Relaxed structures: P63/mmc Ti2AlC(0001) on P63/mmc Hf2S(0001)

9 cells of Ti2AlC(0001) on 7 of Hf2S(0001), with [1-210] along [5-4-10]; the film is strained by −2.7% and −2.7% in the plane and +1.5% along its normal. The learned potential PET-MAD placed the film on the substrate, for up to three pairs of terminations. DFT then relaxed up to 6 Å on each side of the interface, with the rest of the substrate held and the rest of the film rigid, and the same atoms of each slab alone.

The interface (18 Al, 18 C, 28 Hf, 14 S and 36 Ti atoms), relaxed in r2SCAN+rVV10:
114
Lattice="-1.6829 8.7445 0 -6.7315 -5.8296 0 0 0 38.4" pbc="T T F"
S -5.051 -2.919 7.188
S -6.734 -0.004 7.188
S -3.368 -0.004 7.188
S -5.051 2.911 7.188
S -1.685 2.911 7.188
S -3.368 5.826 7.188
S -1.685 8.741 7.188
Hf -6.731 -3.889 8.723
Hf -5.048 -0.974 8.723
Hf -1.682 -0.974 8.723
Hf -6.731 1.94 8.723
Hf -3.365 1.94 8.723
Hf -5.048 4.855 8.723
Hf -1.682 4.855 8.723
Hf -6.732 -1.944 11.132
Hf -3.366 -1.944 11.132
Hf -5.049 0.971 11.132
Hf -1.683 0.971 11.132
Hf -6.732 3.886 11.132
Hf -3.366 3.886 11.132
Hf -1.683 6.801 11.132
S -5.045 -2.914 12.892
S -6.722 0.005 12.885
S -3.369 0 12.892
S -0.006 0.005 12.883
S -5.044 2.918 12.894
S -1.678 2.912 12.892
S -3.362 5.817 12.885
Hf -3.344 -1.955 14.648
Hf -6.726 -1.922 14.647
Hf -6.755 3.882 14.646
Hf -1.684 6.804 14.626
Hf -5.05 0.989 14.66
Hf -1.698 0.965 14.656
Hf -3.347 3.875 14.662
Hf -6.774 -3.86 16.984
Hf -5.003 -0.951 16.985
Hf -1.635 -1.007 17.029
Hf -6.793 1.946 17.023
Hf -5.051 4.818 16.984
Hf -1.655 4.932 17.024
Hf -3.362 1.94 17.061
Ti -6.745 -3.207 19.735
Ti -4.464 -1.303 19.738
Ti -7.282 -0.304 19.695
Ti -2.247 0.649 19.674
Ti -5.055 1.623 19.674
Ti -7.891 2.596 19.692
Ti -2.808 3.568 19.675
Ti -5.636 4.517 19.735
Ti -3.364 6.452 19.695
C -5.056 -2.916 20.887
C -2.8 -0.974 20.871
C -5.61 -0.001 20.871
C -0.57 0.976 20.872
C -3.374 1.942 20.863
C -6.185 2.905 20.87
C -1.133 3.896 20.874
C -3.936 4.85 20.871
C -1.688 6.8 20.873
Ti -5.622 -4.54 22.046
Ti -3.365 -2.596 22.048
Ti -6.178 -1.614 22.048
Ti -1.129 -0.645 22.036
Ti -3.926 0.329 22.037
Ti -6.736 1.292 22.038
Ti -1.698 2.27 22.037
Ti -4.491 3.231 22.037
Ti -2.252 5.18 22.039
Al -6.736 -3.232 24.341
Al -4.492 -1.289 24.341
Al -7.297 -0.317 24.341
Al -2.248 0.654 24.341
Al -5.053 1.626 24.341
Al -7.858 2.598 24.341
Al -2.809 3.569 24.341
Al -5.614 4.541 24.341
Al -3.37 6.484 24.341
Ti -5.614 -4.526 26.611
Ti -3.37 -2.583 26.611
Ti -6.174 -1.611 26.611
Ti -1.126 -0.639 26.611
Ti -3.931 0.332 26.611
Ti -6.735 1.304 26.611
Ti -1.687 2.276 26.611
Ti -4.492 3.247 26.611
Ti -2.248 5.19 26.611
C -5.051 -2.906 27.782
C -2.808 -0.962 27.782
C -5.612 0.009 27.782
C -0.564 0.981 27.782
C -3.369 1.952 27.782
C -6.173 2.924 27.782
C -1.125 3.896 27.782
C -3.93 4.867 27.782
C -1.686 6.811 27.782
Ti -6.734 -3.229 28.964
Ti -4.491 -1.286 28.964
Ti -7.295 -0.314 28.964
Ti -2.247 0.658 28.964
Ti -5.052 1.629 28.964
Ti -7.856 2.601 28.964
Ti -2.808 3.572 28.964
Ti -5.613 4.544 28.964
Ti -3.369 6.487 28.964
Al -5.612 -4.52 31.223
Al -3.368 -2.577 31.223
Al -6.173 -1.605 31.223
Al -1.125 -0.634 31.223
Al -3.929 0.338 31.223
Al -6.734 1.309 31.223
Al -1.685 2.281 31.223
Al -4.49 3.253 31.223
Al -2.246 5.196 31.223

The strained slab of P63/mmc Ti2AlC(0001) alone (18 Al, 18 C and 36 Ti atoms), relaxed in r2SCAN+rVV10:
72
Lattice="-1.6829 8.7445 0 -6.7315 -5.8296 0 0 0 25.6" pbc="T T F"
Ti -6.734 -3.234 7.035
Ti -4.491 -1.29 7.035
Ti -7.296 -0.319 7.035
Ti -2.247 0.653 7.035
Ti -5.051 1.625 7.035
Ti -7.856 2.596 7.035
Ti -2.808 3.568 7.035
Ti -5.613 4.539 7.035
Ti -3.369 6.482 7.035
C -5.051 -2.908 8.192
C -2.807 -0.965 8.192
C -5.612 0.007 8.192
C -0.563 0.979 8.192
C -3.368 1.95 8.192
C -6.173 2.922 8.192
C -1.124 3.893 8.192
C -3.929 4.865 8.192
C -1.685 6.808 8.192
Ti -5.612 -4.527 9.378
Ti -3.368 -2.584 9.378
Ti -6.173 -1.612 9.378
Ti -1.124 -0.64 9.378
Ti -3.929 0.331 9.378
Ti -6.734 1.303 9.378
Ti -1.685 2.275 9.378
Ti -4.49 3.246 9.378
Ti -2.246 5.189 9.378
Al -6.733 -3.228 11.672
Al -4.489 -1.285 11.672
Al -7.294 -0.313 11.672
Al -2.245 0.659 11.672
Al -5.05 1.63 11.672
Al -7.854 2.602 11.672
Al -2.806 3.573 11.672
Al -5.611 4.545 11.672
Al -3.367 6.488 11.672
Ti -5.61 -4.522 13.942
Ti -3.366 -2.578 13.942
Ti -6.171 -1.607 13.942
Ti -1.123 -0.635 13.942
Ti -3.928 0.337 13.942
Ti -6.732 1.308 13.942
Ti -1.684 2.28 13.942
Ti -4.488 3.251 13.942
Ti -2.245 5.195 13.942
C -5.048 -2.901 15.113
C -2.804 -0.958 15.113
C -5.609 0.013 15.113
C -0.561 0.985 15.113
C -3.365 1.957 15.113
C -6.17 2.928 15.113
C -1.122 3.9 15.113
C -3.926 4.872 15.113
C -1.683 6.815 15.113
Ti -6.731 -3.225 16.295
Ti -4.488 -1.281 16.295
Ti -7.292 -0.31 16.295
Ti -2.244 0.662 16.295
Ti -5.048 1.633 16.295
Ti -7.853 2.605 16.295
Ti -2.805 3.577 16.295
Ti -5.61 4.548 16.295
Ti -3.366 6.491 16.295
Al -5.609 -4.516 18.554
Al -3.365 -2.573 18.554
Al -6.17 -1.601 18.554
Al -1.121 -0.629 18.554
Al -3.926 0.342 18.554
Al -6.731 1.314 18.554
Al -1.682 2.285 18.554
Al -4.487 3.257 18.554
Al -2.243 5.2 18.554

The interface (18 Al, 18 C, 28 Hf, 14 S and 36 Ti atoms), relaxed in r2SCAN+rVV10:
114
Lattice="-1.6829 8.7445 0 -6.7315 -5.8296 0 0 0 38.4" pbc="T T F"
Hf -6.731 -1.942 7.514
Hf -3.365 -1.943 7.514
Hf -5.048 0.972 7.514
Hf -1.683 0.972 7.514
Hf -6.731 3.887 7.514
Hf -3.365 3.887 7.514
Hf -1.683 6.802 7.514
Hf -6.729 -3.887 9.818
Hf -5.046 -0.972 9.818
Hf -1.68 -0.972 9.818
Hf -6.729 1.942 9.818
Hf -3.363 1.942 9.818
Hf -5.046 4.857 9.818
Hf -1.68 4.857 9.818
S -5.049 -2.917 11.585
S -6.732 -0.002 11.585
S -3.366 -0.002 11.585
S -5.049 2.913 11.585
S -1.683 2.913 11.585
S -3.366 5.828 11.585
S -1.683 8.743 11.585
Hf -5.055 -0.97 13.343
Hf -6.727 1.943 13.345
Hf -3.368 1.934 13.341
Hf -6.731 -3.888 13.392
Hf -1.694 -0.968 13.355
Hf -5.055 4.841 13.357
Hf -1.673 4.86 13.354
Hf -3.416 -1.98 15.668
Hf -6.694 -1.91 15.728
Hf -5.05 0.969 15.678
Hf -1.747 0.98 15.725
Hf -6.725 3.824 15.734
Hf -3.323 3.855 15.67
Hf -1.687 6.85 15.667
S -3.367 5.825 17.196
S -5.011 -3.084 17.448
S -3.505 -0.086 17.409
S -0.179 0.046 17.446
S -6.727 0.149 17.406
S -4.919 2.824 17.415
S -1.561 3.029 17.441
Ti -6.731 -3.88 19.308
Ti -5.043 0.974 19.3
Ti -4.45 -1.885 19.426
Ti -7.286 -1.006 19.433
Ti -2.205 0.029 19.43
Ti -7.826 1.899 19.426
Ti -2.862 2.924 19.427
Ti -5.637 3.913 19.433
Ti -3.363 5.836 19.53
C -6.154 -2.268 20.547
C -1.681 1.64 20.547
C -7.3 3.56 20.542
C -3.909 -0.285 20.6
C -6.708 0.62 20.597
C -4.524 2.592 20.602
C -2.248 4.516 20.595
C -5.063 5.529 20.594
C -2.778 7.464 20.593
Ti -5.067 -3.561 21.758
Ti -2.794 -1.597 21.789
Ti -5.589 -0.653 21.759
Ti -0.548 0.347 21.76
Ti -3.362 1.319 21.755
Ti -6.187 2.259 21.755
Ti -1.106 3.227 21.757
Ti -3.944 4.211 21.79
Ti -1.671 6.144 21.79
Al -6.73 -3.881 24.055
Al -4.486 -1.938 24.055
Al -7.29 -0.966 24.055
Al -2.242 0.005 24.055
Al -5.047 0.977 24.055
Al -7.851 1.949 24.055
Al -2.803 2.92 24.055
Al -5.608 3.892 24.055
Al -3.364 5.835 24.055
Ti -5.045 -3.557 26.325
Ti -2.801 -1.613 26.325
Ti -5.606 -0.642 26.325
Ti -0.557 0.33 26.325
Ti -3.362 1.302 26.325
Ti -6.167 2.273 26.325
Ti -1.118 3.245 26.325
Ti -3.923 4.216 26.325
Ti -1.679 6.16 26.325
C -6.166 -2.262 27.496
C -3.922 -0.318 27.496
C -6.727 0.653 27.496
C -1.678 1.625 27.496
C -4.483 2.596 27.496
C -7.288 3.568 27.496
C -2.239 4.54 27.496
C -5.044 5.511 27.496
C -2.8 7.454 27.496
Ti -6.726 -3.881 28.678
Ti -4.482 -1.937 28.678
Ti -7.287 -0.966 28.678
Ti -2.239 0.006 28.678
Ti -5.043 0.977 28.678
Ti -7.848 1.949 28.678
Ti -2.8 2.921 28.678
Ti -5.604 3.892 28.678
Ti -3.361 5.836 28.678
Al -5.04 -3.555 30.936
Al -2.796 -1.612 30.936
Al -5.601 -0.64 30.936
Al -0.552 0.332 30.936
Al -3.357 1.303 30.936
Al -6.162 2.275 30.936
Al -1.113 3.246 30.936
Al -3.918 4.218 30.936
Al -1.674 6.161 30.936

The interface (18 Al, 18 C, 28 Hf, 14 S and 36 Ti atoms), relaxed in r2SCAN+rVV10:
114
Lattice="-1.6829 8.7445 0 -6.7315 -5.8296 0 0 0 38.4" pbc="T T F"
S -5.051 -2.919 7.384
S -6.734 -0.004 7.384
S -3.368 -0.004 7.384
S -5.051 2.911 7.384
S -1.685 2.911 7.384
S -3.368 5.826 7.384
S -1.685 8.741 7.384
Hf -6.731 -3.889 8.918
Hf -5.048 -0.974 8.918
Hf -1.682 -0.974 8.918
Hf -6.731 1.94 8.918
Hf -3.365 1.94 8.918
Hf -5.048 4.855 8.918
Hf -1.682 4.855 8.918
Hf -6.732 -1.944 11.328
Hf -3.366 -1.944 11.328
Hf -5.049 0.971 11.328
Hf -1.683 0.971 11.328
Hf -6.732 3.886 11.328
Hf -3.366 3.886 11.328
Hf -1.683 6.801 11.328
S -6.73 -5.828 13.066
S -5.048 -2.92 13.056
S -6.732 0.004 13.055
S -3.36 0.002 13.057
S -5.03 2.947 13.113
S -1.716 2.916 13.113
S -3.348 5.799 13.111
Hf -3.365 -1.955 14.785
Hf -6.743 -1.937 14.785
Hf -1.693 0.92 14.827
Hf -5.039 0.98 14.786
Hf -6.777 3.922 14.829
Hf -1.63 6.823 14.824
Hf -3.371 3.891 14.989
Hf -5.038 -0.972 17.065
Hf -6.895 -3.742 17.186
Hf -1.707 -1.186 17.181
Hf -6.536 2.014 17.186
Hf -3.331 1.689 17.287
Hf -5.298 4.97 17.295
Hf -1.461 5.026 17.293
Al -5.881 -2.315 19.486
Al -3.462 -1.041 19.489
Al -5.79 0.411 19.487
Al -1.368 0.695 19.5
Al -4.659 2.969 19.514
Al -1.918 3.247 19.515
Al -7.149 3.763 19.5
Al -3.525 5.44 19.515
Al -1.591 7.199 19.502
Ti -7.256 -3.017 21.812
Ti -5.044 -0.991 21.817
Ti -2.854 0.985 21.78
Ti -5.684 1.933 21.821
Ti -6.106 4.857 21.777
Ti -1.135 5.742 21.769
Ti -3.875 6.841 21.822
Ti -3.365 3.862 21.86
Ti -1.682 8.722 21.883
C -6.131 -4.242 23.003
C -3.902 -2.274 22.972
C -6.727 -1.349 22.967
C -1.693 -0.315 23.003
C -4.512 0.638 22.973
C -7.314 1.569 22.999
C -2.241 2.56 22.993
C -5.052 3.544 23
C -2.797 5.484 22.995
Ti -5.59 -2.617 24.148
Ti -6.182 0.286 24.148
Ti -3.374 -0.654 24.152
Ti -1.122 1.28 24.167
Ti -3.935 2.24 24.157
Ti -6.721 3.209 24.169
Ti -1.671 4.178 24.152
Ti -4.483 5.168 24.157
Ti -2.248 7.094 24.166
Al -5.05 -1.001 26.454
Al -2.806 0.942 26.454
Al -5.611 1.913 26.454
Al -0.562 2.885 26.454
Al -3.367 3.857 26.454
Al -6.171 4.828 26.454
Al -1.123 5.8 26.454
Al -3.928 6.771 26.454
Al -1.684 8.715 26.454
Ti -5.606 -2.621 28.728
Ti -3.362 -0.678 28.728
Ti -6.167 0.294 28.728
Ti -1.118 1.266 28.728
Ti -3.923 2.237 28.728
Ti -6.728 3.209 28.728
Ti -1.679 4.181 28.728
Ti -4.484 5.152 28.728
Ti -2.24 7.095 28.728
C -6.165 -4.242 29.896
C -3.922 -2.298 29.896
C -6.726 -1.327 29.896
C -1.678 -0.355 29.896
C -4.483 0.616 29.896
C -7.287 1.588 29.896
C -2.239 2.56 29.896
C -5.043 3.531 29.896
C -2.8 5.475 29.896
Ti -5.045 -1.003 31.081
Ti -2.801 0.94 31.081
Ti -5.606 1.911 31.081
Ti -0.557 2.883 31.081
Ti -3.362 3.855 31.081
Ti -6.167 4.826 31.081
Ti -1.118 5.798 31.081
Ti -3.923 6.769 31.081
Ti -1.679 8.713 31.081

The strained slab of P63/mmc Ti2AlC(0001) alone (18 Al, 18 C and 36 Ti atoms), relaxed in r2SCAN+rVV10:
72
Lattice="-1.6829 8.7445 0 -6.7315 -5.8296 0 0 0 25.6" pbc="T T F"
Al -5.605 -2.584 7.038
Al -3.361 -0.641 7.038
Al -6.166 0.33 7.038
Al -1.117 1.302 7.038
Al -3.922 2.273 7.038
Al -6.727 3.245 7.038
Al -1.679 4.217 7.038
Al -4.483 5.188 7.038
Al -2.239 7.132 7.038
Ti -6.729 -5.828 9.291
Ti -4.485 -3.885 9.291
Ti -7.29 -2.913 9.291
Ti -2.242 -1.942 9.291
Ti -5.046 -0.97 9.291
Ti -7.851 0.002 9.291
Ti -2.803 0.973 9.291
Ti -5.607 1.945 9.291
Ti -3.364 3.888 9.291
C -6.168 -4.209 10.471
C -3.925 -2.265 10.472
C -6.729 -1.294 10.472
C -1.681 -0.322 10.472
C -4.486 0.649 10.472
C -7.29 1.621 10.472
C -2.242 2.592 10.472
C -5.047 3.564 10.472
C -2.803 5.507 10.472
Ti -5.607 -2.589 11.631
Ti -3.364 -0.646 11.631
Ti -6.168 0.326 11.631
Ti -1.12 1.298 11.631
Ti -3.925 2.269 11.631
Ti -6.729 3.241 11.631
Ti -1.681 4.212 11.631
Ti -4.486 5.184 11.631
Ti -2.242 7.127 11.631
Al -4.489 -3.887 13.928
Al -2.245 -1.944 13.928
Al -5.05 -0.973 13.928
Al -0.001 -0.001 13.928
Al -2.806 0.971 13.928
Al -5.611 1.942 13.928
Al -0.562 2.914 13.928
Al -3.367 3.885 13.928
Al -1.123 5.829 13.928
Ti -5.606 -2.592 16.203
Ti -3.362 -0.649 16.203
Ti -6.167 0.323 16.203
Ti -1.119 1.294 16.203
Ti -3.923 2.266 16.203
Ti -6.728 3.238 16.203
Ti -1.68 4.209 16.203
Ti -4.484 5.181 16.203
Ti -2.241 7.124 16.203
C -6.166 -4.213 17.37
C -3.922 -2.269 17.37
C -6.727 -1.298 17.37
C -1.678 -0.326 17.37
C -4.483 0.645 17.37
C -7.288 1.617 17.37
C -2.239 2.589 17.37
C -5.044 3.56 17.37
C -2.8 5.503 17.37
Ti -7.289 -2.918 18.555
Ti -5.045 -0.975 18.555
Ti -7.85 -0.003 18.555
Ti -2.801 0.969 18.555
Ti -5.606 1.94 18.555
Ti -8.411 2.912 18.555
Ti -3.362 3.884 18.555
Ti -6.167 4.855 18.555
Ti -3.923 6.798 18.555
